Relaxed point defects in Be2GeSiN4 (I-4)

Each is one defect in a periodic cell, named by the atoms that it adds and removes. Nearby atoms may have rearranged, and its site needn't be the most stable one. Unless it was free, the lattice is the bulk crystal's, which may come from another functional.

One Ge vacancy (Be24Ge11N48Si12, atomic moments summing to 1.3 μB), loosely relaxed in r2SCAN:
95
Lattice="-6.1724 -6.1724 -4.1333 6.1724 -6.1724 -4.1333 4.1149 -4.1149 8.2666" pbc="T T T"
Be -0.032 -10.299 -6.188
N 1.156 -11.16 -5.294
N -1.094 -9.285 -5.216
N 3.031 -9.291 -5.216
Be 2.034 -10.307 -4.102
Ge -0.002 -8.24 -4.135
Ge 4.113 -8.231 -4.133
Be -2.056 -6.178 -4.135
Be 2.046 -6.175 -4.133
Be 6.172 -6.173 -4.131
N 3.059 -11.253 -3.054
N 1.059 -9.317 -3.052
N 5.177 -9.324 -3.069
N -5.174 -7.148 -3.059
N -1.058 -7.146 -3.061
N 3.052 -7.144 -3.061
N -3.058 -5.203 -3.054
N 1.056 -5.201 -3.06
N 5.173 -5.202 -3.059
N 1.199 -13.516 -2.963
Be 2.05 -12.321 -2.085
Si 0.005 -10.291 -2.072
Si 4.122 -10.284 -2.068
Be -2.054 -8.23 -2.069
Be 2.058 -8.228 -2.064
Be 6.195 -8.223 -2.059
Si -4.121 -6.188 -2.066
Si -0.001 -6.175 -2.067
Si 4.121 -6.167 -2.069
Be -2.059 -4.119 -2.067
Be 2.058 -4.113 -2.075
N 5.013 -7.36 -1.172
N 3.155 -13.344 -1.069
N 0.974 -11.344 -1.083
N 5.094 -11.34 -1.075
N -0.967 -9.221 -1.075
N 3.146 -9.225 -1.08
N -3.143 -7.235 -1.083
N 0.974 -7.23 -1.075
N -0.974 -5.116 -1.077
N 3.144 -5.114 -1.087
N 0.972 -3.119 -1.082
Ge 2.059 -14.401 -0.007
Be 0.001 -12.343 -0.011
Be 4.115 -12.335 -0.002
Ge -2.055 -10.285 -0.005
Ge 2.06 -10.285 0
Ge 6.179 -10.277 -0.001
Be -4.125 -8.212 -0.029
Be 0.004 -8.225 0.003
Be 4.14 -8.212 0.028
Ge -2.064 -6.173 0.001
Ge 2.07 -6.176 -0.002
Be 0.006 -4.121 -0.006
Be 4.127 -4.131 -0.032
Ge 2.056 -2.059 -0.008
N 0.997 -13.314 1.068
N 5.119 -13.308 1.069
N 3.118 -11.371 1.075
N 7.233 -11.371 1.074
N -3.111 -9.21 1.081
N 0.998 -9.203 1.075
N 5.115 -9.2 1.082
N -0.999 -7.257 1.077
N 3.117 -7.266 1.079
N 1.004 -5.091 1.071
N 3.117 -3.138 1.075
N 4.983 -5.004 1.16
Si 2.053 -12.342 2.061
Si 6.174 -12.344 2.065
Be -0.003 -10.288 2.064
Be 4.115 -10.287 2.069
Be 8.23 -10.286 2.068
Si -2.056 -8.232 2.068
Si 2.055 -8.233 2.068
Si 6.167 -8.228 2.067
Be 0.003 -6.172 2.067
Be 4.127 -6.195 2.05
Si 2.062 -4.118 2.061
N 1.085 -11.283 3.055
N 5.199 -11.29 3.059
N -1.084 -9.292 3.058
N 3.028 -9.29 3.059
N 7.145 -9.293 3.059
N 1.085 -7.173 3.058
N 5.201 -7.169 3.052
N 3.026 -5.175 3.06
N 1.094 -3.058 3.05
Ge -0.002 -8.232 4.135
Ge 4.113 -8.228 4.132
Be 2.057 -6.175 4.134
N 3.056 -7.144 5.208
N 5.175 -5.201 5.205
Si 4.116 -6.171 6.196
N 3.143 -5.116 7.19

One Ge vacancy (Be24Ge11N48Si12, charge +2), loosely relaxed in r2SCAN:
95
Lattice="-6.1724 -6.1724 -4.1333 6.1724 -6.1724 -4.1333 4.1149 -4.1149 8.2666" pbc="T T T"
N -0.995 -11.338 -7.191
Be -0.046 -10.32 -6.154
N -1.112 -9.275 -5.195
N 2.993 -9.309 -5.175
N 0.943 -11.485 -5.054
N 0.058 -12.379 -4.179
Be 2.02 -10.35 -4.099
Ge -0.024 -8.193 -4.137
Ge 4.109 -8.231 -4.113
Be -2.086 -6.165 -4.1
N 3.06 -11.243 -3.05
N 1.05 -9.308 -3.086
N 5.184 -9.292 -3.027
N -1.064 -7.131 -3.04
N 3.123 -7.113 -2.99
N -3.117 -5.207 -2.996
N 1.071 -5.194 -3.046
Be 2.036 -12.295 -2.14
Si 4.131 -10.277 -2.059
Be -2.07 -8.211 -2.087
Si -0.003 -6.156 -2.05
Be 2.034 -4.091 -2.081
Be 2.131 -8.153 -2.024
Be 6.215 -8.215 -2.028
Si -4.163 -6.221 -2.02
Si 4.21 -6.131 -2.003
Be -2.088 -4.122 -2.039
Si 0.196 -10.105 -1.898
N 3.106 -13.319 -1.113
N 0.987 -11.332 -1.067
N 5.08 -11.348 -1.062
N -1.008 -9.248 -1.102
N 3.175 -9.185 -1.064
N -3.131 -7.256 -1.083
N 0.981 -7.228 -1.068
N -0.977 -5.106 -1.065
N 0.96 -3.112 -1.079
N 3.167 -5.107 -1.039
N 5.29 -7.102 -0.934
Be 3.912 -3.923 -0.203
Be 8.198 -8.201 -0.052
Ge 2.045 -14.377 -0.014
Be 4.105 -12.348 0.001
Ge 2.122 -10.254 0.041
Ge 6.169 -10.287 0.007
Be 0.016 -8.183 0.046
Ge -2.067 -6.17 -0.002
Ge 2.052 -6.162 0.021
Be -0.01 -4.104 0.01
Ge 2.025 -2.033 -0.009
Be 4.181 -8.175 0.055
N 7.102 -7.117 0.866
N 0.984 -13.297 1.077
N 5.086 -13.338 1.124
N 3.131 -11.37 1.092
N 7.215 -11.378 1.087
N -3.153 -9.178 1.059
N 0.988 -9.201 1.073
N 5.1 -9.191 1.078
N -1.007 -7.259 1.073
N 3.102 -7.255 1.11
N 0.985 -5.089 1.08
N 3.125 -3.158 1.054
N 0.978 -0.984 1.081
Si 6.136 -8.146 1.993
Si 6.161 -12.353 2.088
Si 2.039 -12.314 2.058
Be -0.027 -10.278 2.075
Be 4.13 -10.269 2.088
Be 8.202 -10.267 2.061
Si -2.08 -8.222 2.061
Si 2.021 -8.246 2.098
Be -0.017 -6.175 2.083
Si 2.043 -4.12 2.053
Be 3.894 -6.372 2.275
N 7.124 -9.205 3.002
N 5.164 -7.122 3.041
N 3.037 -5.175 3.035
N 1.073 -11.267 3.064
N 5.209 -11.272 3.082
N -1.112 -9.283 3.057
N 3.017 -9.288 3.079
N 1.06 -7.181 3.083
N 1.096 -3.07 3.054
Be 10.267 -10.279 4.132
Be 6.185 -10.246 4.135
Ge -0.039 -8.244 4.164
Ge 4.106 -8.238 4.16
Be 2.015 -6.192 4.169
Be 6.147 -6.155 4.155
Ge 4.083 -4.117 4.156
N 3.036 -7.146 5.218
N 5.154 -5.192 5.215
Si 4.086 -6.165 6.211
N 3.114 -5.103 7.195

One Ge vacancy (Be24Ge11N48Si12, charge +4), loosely relaxed in r2SCAN:
95
Lattice="-6.1724 -6.1724 -4.1333 6.1724 -6.1724 -4.1333 4.1149 -4.1149 8.2666" pbc="T T T"
N -0.998 -11.318 -7.219
Be -0.096 -10.268 -6.213
N -1.109 -9.274 -5.193
N 2.985 -9.319 -5.164
N 0.903 -11.569 -5.023
Be 2.054 -10.322 -4.056
Ge -0.023 -8.185 -4.133
Ge 4.108 -8.227 -4.121
Be -2.083 -6.167 -4.101
N 1.045 -9.314 -3.086
N 3.073 -11.23 -3.044
N 5.187 -9.289 -3.03
N -1.069 -7.132 -3.036
N 3.137 -7.104 -2.986
N -3.126 -5.201 -2.997
N 1.073 -5.197 -3.042
Be 2.086 -12.223 -2.087
Be 6.281 -8.33 -2.147
Be -2.054 -8.214 -2.094
Si -4.132 -6.246 -2.068
Be 2.025 -4.088 -2.084
Si 4.142 -10.269 -2.044
Be 2.143 -8.136 -2.018
Si -0.001 -6.161 -2.05
Si 4.187 -6.074 -2.045
Be -2.088 -4.121 -2.035
Si 0.233 -10.036 -1.83
N 3.092 -13.305 -1.128
N 0.995 -11.315 -1.053
N 5.082 -11.348 -1.059
N -1.014 -9.228 -1.083
N 3.185 -9.172 -1.054
N -3.137 -7.243 -1.066
N 0.983 -7.233 -1.065
N -0.977 -5.106 -1.067
N 0.955 -3.114 -1.077
N 3.167 -5.11 -1.029
N 5.287 -7.014 -0.847
Be -3.986 -8.346 -0.154
N 6.383 -6.435 -0.246
Be 3.896 -3.9 -0.207
Ge 2.026 -14.352 -0.033
Be 4.105 -12.344 0.005
Ge 6.169 -10.308 0.015
Ge -2.047 -6.161 0.009
Ge 2.046 -6.168 0.025
Be -0.003 -4.115 -0.003
Ge 2.029 -2.035 -0.028
Ge 2.137 -10.241 0.067
Be 0.016 -8.172 0.064
Be 4.138 -8.211 0.092
N 6.932 -6.958 0.857
N 0.98 -13.294 1.079
N 5.078 -13.345 1.13
N 3.138 -11.372 1.1
N 7.211 -11.382 1.098
N -3.15 -9.181 1.051
N 0.988 -9.197 1.082
N 5.09 -9.207 1.069
N -1.005 -7.252 1.081
N 3.099 -7.259 1.113
N 0.984 -5.091 1.08
N 3.121 -3.147 1.059
N 0.962 -0.993 1.078
Si 6.064 -8.175 2.021
Si 2.055 -4.138 2.044
Si 6.154 -12.358 2.097
Si 2.035 -12.31 2.057
Be -0.029 -10.274 2.078
Be 4.121 -10.285 2.103
Be 8.194 -10.273 2.057
Si -2.08 -8.213 2.059
Si 2.016 -8.248 2.113
Be -0.014 -6.176 2.088
Be 3.866 -6.383 2.302
N 7.113 -9.188 2.98
N 3.03 -5.174 3.049
N 1.074 -11.261 3.065
N 5.212 -11.27 3.088
N -1.122 -9.279 3.053
N 3.017 -9.29 3.087
N 1.057 -7.179 3.088
N 5.158 -7.12 3.056
N 1.096 -3.068 3.055
Be 10.255 -10.273 4.108
Be 6.177 -10.244 4.135
Ge -0.047 -8.237 4.156
Ge 4.092 -8.245 4.182
Be 2.008 -6.196 4.178
Be 6.147 -6.148 4.169
Ge 4.1 -4.137 4.158
N 3.027 -7.147 5.226
N 5.157 -5.194 5.225
Si 4.081 -6.167 6.211
N 3.106 -5.1 7.189

One Ge vacancy (Be24Ge11N48Si12, charge -3, atomic moments summing to 0.7 μB), loosely relaxed in r2SCAN:
95
Lattice="-6.1724 -6.1724 -4.1333 6.1724 -6.1724 -4.1333 4.1149 -4.1149 8.2666" pbc="T T T"
Be 0.001 -12.342 -8.252
Be 0.012 -10.34 -6.154
N 1.118 -11.184 -5.284
N -1.093 -9.285 -5.214
N 3.041 -9.274 -5.222
Be 1.985 -10.343 -4.155
Be 1.997 -14.341 -4.113
Ge 0.002 -8.258 -4.132
Ge -4.12 -8.22 -4.117
Ge 4.11 -8.226 -4.122
Be -2.06 -6.174 -4.13
Be 2.066 -6.177 -4.132
N 3.047 -11.26 -3.059
N 5.172 -9.347 -3.087
N -5.182 -7.135 -3.064
N -1.054 -7.148 -3.062
N 3.048 -7.136 -3.063
N -3.042 -5.217 -3.07
N 1.054 -5.203 -3.054
N 5.179 -5.205 -3.063
N 1.058 -9.317 -3.047
Be 1.987 -12.368 -2.126
Si -0.038 -10.346 -2.118
Si 4.107 -10.288 -2.082
Be -2.065 -8.228 -2.057
Be 2.059 -8.238 -2.077
Si 0 -6.179 -2.068
Be -2.068 -4.122 -2.07
Be 2.078 -4.128 -2.064
Be 6.157 -8.18 -2.019
Si 4.185 -6.207 -2.018
Si -4.184 -6.138 -2.015
N 3.165 -13.347 -1.055
N 0.96 -11.353 -1.072
N 5.09 -11.335 -1.083
N -0.954 -9.204 -1.06
N 3.133 -9.243 -1.086
N 5.053 -7.335 -1.146
N -3.152 -7.228 -1.086
N 0.976 -7.227 -1.073
N -0.973 -5.124 -1.081
N 3.152 -5.115 -1.088
N 0.977 -3.118 -1.08
Be 4.12 -12.344 -0.006
Ge -2.049 -10.277 -0.017
Ge 2.046 -10.294 -0.02
Ge 6.172 -10.262 0.001
Be -0.001 -8.227 -0.003
Be 4.183 -8.182 -0.023
Ge -2.086 -6.173 -0.003
Ge 2.088 -6.173 -0.006
Be 4.175 -4.177 0.024
Be -0.003 -4.122 -0.004
N 5.121 -13.281 1.049
N 1 -13.319 1.073
N 3.111 -11.369 1.074
N 7.233 -11.363 1.076
N -3.098 -9.212 1.086
N 1.001 -9.202 1.079
N 5.11 -9.205 1.089
N 3.12 -7.266 1.075
N 7.313 -7.312 1.141
N -1.001 -7.249 1.079
N 1.009 -5.089 1.071
N 5.029 -5.038 1.139
N 3.104 -3.131 1.081
Si 6.205 -8.179 2.019
Be 4.185 -6.15 2.006
Si 2.062 -12.352 2.065
Si 6.174 -12.343 2.063
Be 0.001 -10.287 2.066
Be 4.124 -10.282 2.06
Be 8.227 -10.274 2.07
Si -2.059 -8.227 2.072
Si 2.066 -8.226 2.058
Be 0.001 -6.166 2.065
Si 2.061 -4.109 2.073
N 1.085 -11.289 3.051
N 5.195 -11.293 3.057
N -1.075 -9.289 3.056
N 3.03 -9.289 3.055
N 7.129 -9.308 3.072
N 1.089 -7.173 3.054
N 5.205 -7.172 3.06
N 3.008 -5.171 3.078
N 1.088 -3.057 3.053
Ge 4.129 -8.226 4.121
Ge 8.231 -8.247 4.127
Be 2.057 -6.161 4.133
Be 6.174 -6.177 4.115
Ge 0.005 -8.233 4.15
N 3.06 -7.146 5.207
N 5.176 -5.205 5.208
Si 4.117 -6.172 6.199
N 3.151 -5.115 7.191

One Ge vacancy (Be24Ge11N48Si12, charge -1, atomic moments summing to 2.1 μB), loosely relaxed in r2SCAN:
95
Lattice="-6.1724 -6.1724 -4.1333 6.1724 -6.1724 -4.1333 4.1149 -4.1149 8.2666" pbc="T T T"
Be 0.001 -12.344 -8.26
Be -0.011 -10.315 -6.168
N 1.132 -11.193 -5.267
N -1.091 -9.285 -5.212
N 3.034 -9.287 -5.214
Be 2.028 -14.367 -4.147
Be 2.024 -10.318 -4.122
Ge 0.002 -8.241 -4.134
Ge 4.114 -8.229 -4.129
Be -2.06 -6.176 -4.13
N 3.059 -11.256 -3.058
N 1.063 -9.318 -3.056
N 5.177 -9.322 -3.064
N -5.18 -7.145 -3.057
N -1.056 -7.146 -3.06
N 3.06 -7.137 -3.056
N -3.058 -5.209 -3.054
N 1.059 -5.201 -3.059
N 5.18 -5.199 -3.058
N 1.151 -13.476 -3.004
Be 2.029 -12.335 -2.103
Si 0.005 -10.322 -2.097
Si 4.117 -10.286 -2.072
Be -2.057 -8.232 -2.068
Be 2.06 -8.231 -2.071
Si 0.001 -6.175 -2.069
Be -2.062 -4.119 -2.067
Be 2.065 -4.119 -2.068
Be 6.184 -8.2 -2.032
Si -4.146 -6.177 -2.04
Si 4.148 -6.169 -2.042
N 3.151 -13.345 -1.072
N 0.973 -11.354 -1.078
N 5.089 -11.342 -1.078
N -0.966 -9.234 -1.084
N 3.143 -9.228 -1.083
N 5.041 -7.323 -1.132
N -3.142 -7.234 -1.081
N 0.974 -7.231 -1.078
N -0.971 -5.116 -1.079
N 3.143 -5.111 -1.082
N 0.973 -3.117 -1.078
Be 4.115 -12.343 -0.003
Ge -2.057 -10.284 -0.007
Ge 2.056 -10.287 -0.01
Ge 6.175 -10.278 0.001
Be 0.002 -8.233 -0.009
Be 4.151 -8.2 0.01
Ge -2.066 -6.172 -0.002
Ge 2.068 -6.175 -0.003
Be 4.145 -4.151 -0.014
Be 0.001 -4.116 -0.002
Ge 2.057 -2.057 0.006
N 0.998 -13.316 1.074
N 5.114 -13.307 1.072
N 3.115 -11.371 1.073
N 7.233 -11.371 1.075
N -3.113 -9.203 1.079
N 0.996 -9.204 1.074
N 5.111 -9.202 1.08
N -0.999 -7.26 1.072
N 3.112 -7.266 1.076
N 1.002 -5.089 1.073
N 5.021 -5.043 1.129
N 3.116 -3.143 1.078
Si 6.17 -8.198 2.038
Be 4.144 -6.185 2.03
Si 2.058 -12.345 2.065
Si 6.174 -12.345 2.066
Be -0.001 -10.288 2.065
Be 4.12 -10.284 2.064
Be 8.228 -10.281 2.066
Si -2.057 -8.23 2.067
Si 2.056 -8.232 2.063
Be 0.001 -6.172 2.065
Si 2.059 -4.115 2.068
N 1.084 -11.286 3.055
N 5.202 -11.288 3.058
N -1.082 -9.291 3.057
N 3.027 -9.29 3.057
N 7.14 -9.284 3.052
N 1.085 -7.174 3.056
N 5.199 -7.166 3.055
N 3.024 -5.176 3.059
N 1.09 -3.058 3.056
Be 6.176 -10.283 4.131
Ge -0.001 -8.233 4.142
Ge 4.119 -8.228 4.127
Ge 8.231 -8.234 4.131
Be 2.057 -6.172 4.131
Be 6.174 -6.174 4.124
N 3.057 -7.145 5.207
N 5.174 -5.202 5.207
Si 4.114 -6.172 6.199
N 3.145 -5.113 7.19

One Ge vacancy (Be24Ge11N48Si12, charge +1, atomic moments summing to 0.5 μB), loosely relaxed in r2SCAN:
95
Lattice="-6.1724 -6.1724 -4.1333 6.1724 -6.1724 -4.1333 4.1149 -4.1149 8.2666" pbc="T T T"
N -0.994 -11.342 -7.191
Be -0.043 -10.325 -6.14
N -1.097 -9.266 -5.191
N 2.991 -9.308 -5.174
N 0.943 -11.499 -5.055
Be -2.18 -10.136 -4.259
N 0.065 -12.408 -4.208
Be 1.997 -10.339 -4.082
Ge -4.13 -8.213 -4.139
Ge 0.001 -8.203 -4.115
Ge 4.104 -8.23 -4.11
Be -2.079 -6.165 -4.099
N 1.048 -9.309 -3.053
N 3.057 -11.242 -3.048
N 5.181 -9.295 -3.03
N -1.061 -7.126 -3.04
N 3.116 -7.11 -2.992
N -3.114 -5.202 -2.999
N 1.073 -5.187 -3.044
Be 2.012 -12.288 -2.131
Si 4.122 -10.274 -2.055
Be -2.052 -8.215 -2.055
Si 0.001 -6.157 -2.051
Be 2.049 -4.091 -2.068
Si -0.004 -10.26 -2.043
Be 2.081 -8.198 -2.04
Be 6.213 -8.219 -2.036
Si -4.157 -6.221 -2.025
Si 4.206 -6.135 -2
Be -2.085 -4.119 -2.039
N 3.102 -13.317 -1.104
N 0.967 -11.341 -1.08
N 5.078 -11.347 -1.062
N -0.988 -9.203 -1.055
N 3.171 -9.185 -1.064
N -3.132 -7.245 -1.074
N 0.98 -7.216 -1.066
N -0.976 -5.102 -1.064
N 0.964 -3.109 -1.074
N 5.296 -7.12 -0.954
N 3.178 -5.104 -1.029
Ge 2.045 -14.375 -0.006
Be -0.013 -12.317 0.009
Be 4.094 -12.34 0.006
Ge -2.075 -10.261 0.017
Ge 2.066 -10.259 -0.005
Ge 6.167 -10.287 0.008
Be 0.001 -8.21 0.017
Be 4.173 -8.182 0.042
Be 8.2 -8.203 -0.044
Ge -2.063 -6.166 0.007
Ge 2.056 -6.164 0.017
Be -0.006 -4.104 0.013
N 7.101 -7.121 0.846
N 0.988 -13.297 1.085
N 5.083 -13.339 1.126
N 3.113 -11.356 1.079
N 7.214 -11.377 1.091
N -3.155 -9.172 1.073
N 0.993 -9.193 1.078
N 5.101 -9.194 1.076
N -1.006 -7.25 1.084
N 3.115 -7.245 1.105
N 0.992 -5.086 1.083
N 3.126 -3.148 1.072
N 0.984 -0.984 1.074
Si 6.135 -8.142 1.985
Si 6.157 -12.351 2.089
Si 2.047 -12.313 2.062
Be -0.019 -10.272 2.072
Be 4.116 -10.272 2.079
Be 8.204 -10.263 2.064
Si -2.082 -8.212 2.066
Si 2.036 -8.239 2.09
Be -0.014 -6.173 2.082
Si 2.052 -4.12 2.064
Be 3.958 -6.305 2.233
N 7.123 -9.2 3.002
N 5.176 -7.13 3.046
N 1.078 -11.266 3.067
N 5.209 -11.267 3.079
N -1.111 -9.278 3.059
N 3.02 -9.284 3.082
N 1.067 -7.178 3.081
N 3.031 -5.171 3.059
N 1.094 -3.071 3.055
Be 10.27 -10.28 4.133
Be 6.187 -10.245 4.137
Ge -0.034 -8.235 4.161
Ge 4.112 -8.231 4.155
Be 2.028 -6.184 4.163
N 3.041 -7.145 5.222
N 5.153 -5.185 5.218
Si 4.094 -6.161 6.209
N 3.113 -5.105 7.195

One Ge vacancy (Be24Ge11N48Si12, charge +3, atomic moments summing to 0.7 μB), loosely relaxed in r2SCAN:
95
Lattice="-6.1724 -6.1724 -4.1333 6.1724 -6.1724 -4.1333 4.1149 -4.1149 8.2666" pbc="T T T"
N -0.997 -11.33 -7.203
Be -0.067 -10.305 -6.172
N -1.109 -9.273 -5.193
N 2.986 -9.317 -5.17
N 0.927 -11.53 -5.041
Be 2.029 -10.343 -4.08
Ge -0.025 -8.185 -4.133
Ge 4.108 -8.234 -4.117
Be -2.085 -6.165 -4.102
N 1.046 -9.31 -3.084
N 3.064 -11.238 -3.049
N 5.185 -9.292 -3.03
N -1.067 -7.129 -3.036
N 3.134 -7.108 -2.987
N -3.119 -5.202 -3.002
N 1.074 -5.194 -3.046
Be 2.053 -12.265 -2.123
Si 4.136 -10.275 -2.055
Be 6.235 -8.266 -2.081
Be -2.066 -8.208 -2.085
Si -0.001 -6.156 -2.051
Be 2.03 -4.089 -2.081
Be 2.139 -8.142 -2.021
Si -4.14 -6.233 -2.049
Si 4.202 -6.104 -2.018
Be -2.087 -4.121 -2.039
Si 0.225 -10.044 -1.839
N 3.094 -13.31 -1.118
N 5.077 -11.351 -1.061
N 0.988 -11.321 -1.063
N -1.014 -9.226 -1.083
N 3.181 -9.18 -1.06
N -3.135 -7.246 -1.072
N 0.982 -7.227 -1.066
N -0.976 -5.104 -1.067
N 0.958 -3.111 -1.078
N 3.168 -5.108 -1.032
N 5.304 -7.082 -0.912
N 6.347 -6.374 -0.195
Be 3.897 -3.903 -0.205
Be -4.098 -8.244 -0.072
Ge 2.036 -14.365 -0.021
Be 4.103 -12.35 0.004
Ge 6.168 -10.3 0.009
Ge -2.056 -6.164 0.003
Ge 2.05 -6.163 0.025
Be -0.006 -4.108 0.005
Ge 2.024 -2.032 -0.016
Ge 2.133 -10.247 0.057
Be 0.016 -8.172 0.06
Be 4.162 -8.196 0.07
N 7.053 -7.081 0.834
N 0.981 -13.294 1.078
N 5.078 -13.347 1.131
N 3.135 -11.372 1.097
N 7.211 -11.382 1.095
N -3.156 -9.173 1.061
N 0.989 -9.199 1.078
N 5.095 -9.204 1.073
N -1.008 -7.253 1.081
N 3.103 -7.257 1.11
N 0.985 -5.088 1.082
N 3.121 -3.147 1.061
N 0.97 -0.984 1.078
Si 6.103 -8.161 1.996
Si 6.155 -12.359 2.091
Si 2.035 -12.312 2.058
Be -0.03 -10.275 2.076
Be 4.127 -10.277 2.097
Be 8.195 -10.268 2.061
Si -2.084 -8.215 2.064
Si 2.022 -8.246 2.105
Be -0.015 -6.173 2.086
Si 2.046 -4.123 2.054
Be 3.876 -6.377 2.294
N 7.117 -9.194 2.992
N 5.167 -7.12 3.043
N 3.031 -5.171 3.046
N 1.072 -11.264 3.065
N 5.212 -11.272 3.085
N -1.117 -9.28 3.055
N 3.019 -9.29 3.083
N 1.059 -7.18 3.084
N 1.092 -3.069 3.057
Be 10.259 -10.276 4.119
Be 6.184 -10.245 4.135
Ge -0.044 -8.237 4.159
Ge 4.103 -8.241 4.168
Be 2.01 -6.194 4.174
Be 6.144 -6.148 4.161
Ge 4.082 -4.118 4.161
N 3.033 -7.147 5.22
N 5.151 -5.189 5.219
Si 4.082 -6.166 6.21
N 3.106 -5.103 7.192

One Ge vacancy (Be24Ge11N48Si12, charge +4), loosely relaxed in HSE06:
95
Lattice="-6.1724 -6.1724 -4.1333 6.1724 -6.1724 -4.1333 4.1149 -4.1149 8.2666" pbc="T T T"
N -1 -11.314 -7.223
Be -0.098 -10.264 -6.22
N -1.111 -9.27 -5.201
N 2.986 -9.317 -5.161
N 0.894 -11.583 -5.027
Be 2.056 -10.323 -4.055
Ge -0.026 -8.188 -4.137
Ge 4.107 -8.227 -4.121
Be -2.084 -6.169 -4.103
N 1.046 -9.31 -3.094
N 3.076 -11.229 -3.044
N 5.185 -9.287 -3.032
N -1.066 -7.136 -3.039
N 3.144 -7.106 -2.982
N -3.128 -5.2 -2.997
N 1.07 -5.196 -3.043
Be 6.289 -8.337 -2.155
Be 2.093 -12.213 -2.082
Be -2.054 -8.213 -2.098
Si -4.136 -6.243 -2.064
Be 2.022 -4.087 -2.087
Si 4.144 -10.268 -2.044
Be 2.149 -8.133 -2.015
Si -0.002 -6.163 -2.049
Si 4.191 -6.072 -2.042
Be -2.089 -4.121 -2.033
Si 0.252 -10.013 -1.818
N 3.091 -13.306 -1.129
N 1 -11.306 -1.05
N 5.085 -11.346 -1.057
N -1.018 -9.23 -1.084
N 3.186 -9.172 -1.05
N -3.134 -7.242 -1.067
N 0.985 -7.232 -1.064
N -0.979 -5.109 -1.065
N 0.957 -3.114 -1.079
N 3.165 -5.113 -1.028
N 5.296 -6.995 -0.831
Be -3.979 -8.348 -0.161
N 6.383 -6.443 -0.242
Be 3.886 -3.893 -0.219
Ge 2.025 -14.353 -0.035
Be 4.107 -12.344 0.004
Ge 6.171 -10.309 0.017
Ge -2.049 -6.161 0.009
Ge 2.046 -6.169 0.026
Be -0.004 -4.116 -0.005
Ge 2.029 -2.038 -0.031
Ge 2.142 -10.241 0.073
Be 0.015 -8.171 0.066
Be 4.138 -8.212 0.097
N 6.911 -6.953 0.855
N -3.145 -9.183 1.047
N 0.98 -13.295 1.075
N 5.081 -13.345 1.128
N 3.139 -11.372 1.1
N 7.211 -11.382 1.097
N 0.989 -9.199 1.08
N 5.091 -9.211 1.067
N -1.007 -7.25 1.081
N 3.095 -7.26 1.116
N 0.985 -5.093 1.079
N 3.118 -3.147 1.055
N 0.968 -0.998 1.075
Si 6.059 -8.18 2.024
Si 2.053 -4.138 2.042
Si 6.155 -12.358 2.097
Si 2.032 -12.308 2.054
Be -0.029 -10.274 2.077
Be 4.121 -10.287 2.107
Be 8.195 -10.273 2.056
Si -2.08 -8.213 2.058
Si 2.013 -8.248 2.115
Be -0.014 -6.176 2.089
Be 3.856 -6.391 2.312
N 7.115 -9.187 2.98
N 3.032 -5.171 3.047
N 1.071 -11.263 3.065
N 5.211 -11.273 3.09
N -1.119 -9.277 3.053
N 3.017 -9.29 3.088
N 1.055 -7.181 3.092
N 5.152 -7.125 3.06
N 1.096 -3.071 3.057
Be 10.256 -10.273 4.105
Be 6.175 -10.246 4.138
Ge -0.047 -8.239 4.157
Ge 4.089 -8.247 4.184
Be 2.008 -6.198 4.18
Be 6.146 -6.147 4.17
Ge 4.101 -4.138 4.155
N 3.028 -7.149 5.226
N 5.154 -5.193 5.223
Si 4.081 -6.168 6.21
N 3.105 -5.102 7.19
